Relaxed point defects in Ga4SnSb2Te (I-42m)

Each is one defect in a periodic cell, named by the atoms that it adds and removes. Nearby atoms may have rearranged, and its site needn't be the most stable one. Unless it was free, the lattice is the bulk crystal's, which may come from another functional.

One Te vacancy (Ga32Sb16Sn8Te7), relaxed in r2SCAN:
63
Lattice="-12.3234 0 0 0 -12.3234 0 18.4852 18.4852 12.3809" pbc="T T T"
Te -9.235 -9.234 0.02
Te -3.09 -3.089 0.02
Te -3.067 -9.256 0.054
Te -9.257 -3.066 0.054
Ga -1.476 -1.475 1.547
Ga 1.475 1.476 1.547
Ga -7.628 -7.627 1.595
Ga -1.488 -7.601 1.58
Ga -4.696 -4.695 1.595
Ga 1.487 -4.721 1.58
Ga -7.602 -1.487 1.58
Ga -4.722 1.488 1.58
Sb -0.031 -3.109 3.08
Sb -3.11 -0.03 3.08
Sb 3.109 0.032 3.08
Sb 0.031 3.11 3.08
Sb 3.075 -6.194 3.152
Sb -3.076 -6.129 3.152
Sb -6.129 -3.075 3.152
Sb -6.195 3.076 3.152
Ga 1.8 -1.8 4.426
Ga -1.801 1.801 4.426
Ga 4.586 -4.586 4.651
Ga -1.621 -4.508 4.715
Ga -4.508 -1.62 4.715
Ga 4.508 1.621 4.715
Ga 1.62 4.509 4.715
Ga -4.587 4.587 4.651
Te 6.161 0.001 6.215
Te 0 6.162 6.215
Te 6.161 6.162 6.245
Sn -2.8 -2.799 6.345
Sn 2.799 2.8 6.345
Sn 9.22 3.103 6.261
Sn 3.102 9.221 6.261
Ga 1.03 1.031 7.649
Ga 11.293 11.294 7.649
Ga 7.772 1.559 7.807
Ga 4.432 4.433 7.767
Ga 10.765 4.552 7.807
Ga 1.558 7.772 7.807
Ga 7.891 7.892 7.767
Ga 4.551 10.766 7.807
Sb 12.334 2.997 9.278
Sb 6.151 3.066 9.287
Sb 3.066 6.152 9.287
Sb 9.257 6.173 9.287
Sb 6.172 9.258 9.287
Sb 12.312 9.327 9.278
Sb 2.997 12.335 9.278
Sb 9.326 12.313 9.278
Ga 13.802 4.636 10.793
Ga 7.641 4.682 10.803
Ga 4.681 7.642 10.803
Ga 10.844 7.688 10.793
Ga 7.687 10.845 10.793
Ga 4.636 13.803 10.793
Ga 13.845 10.802 10.863
Ga 10.801 13.846 10.863
Sn 12.323 6.162 12.345
Sn 6.161 12.324 12.345
Sn 6.161 6.162 12.362
Sn 12.323 12.324 12.375
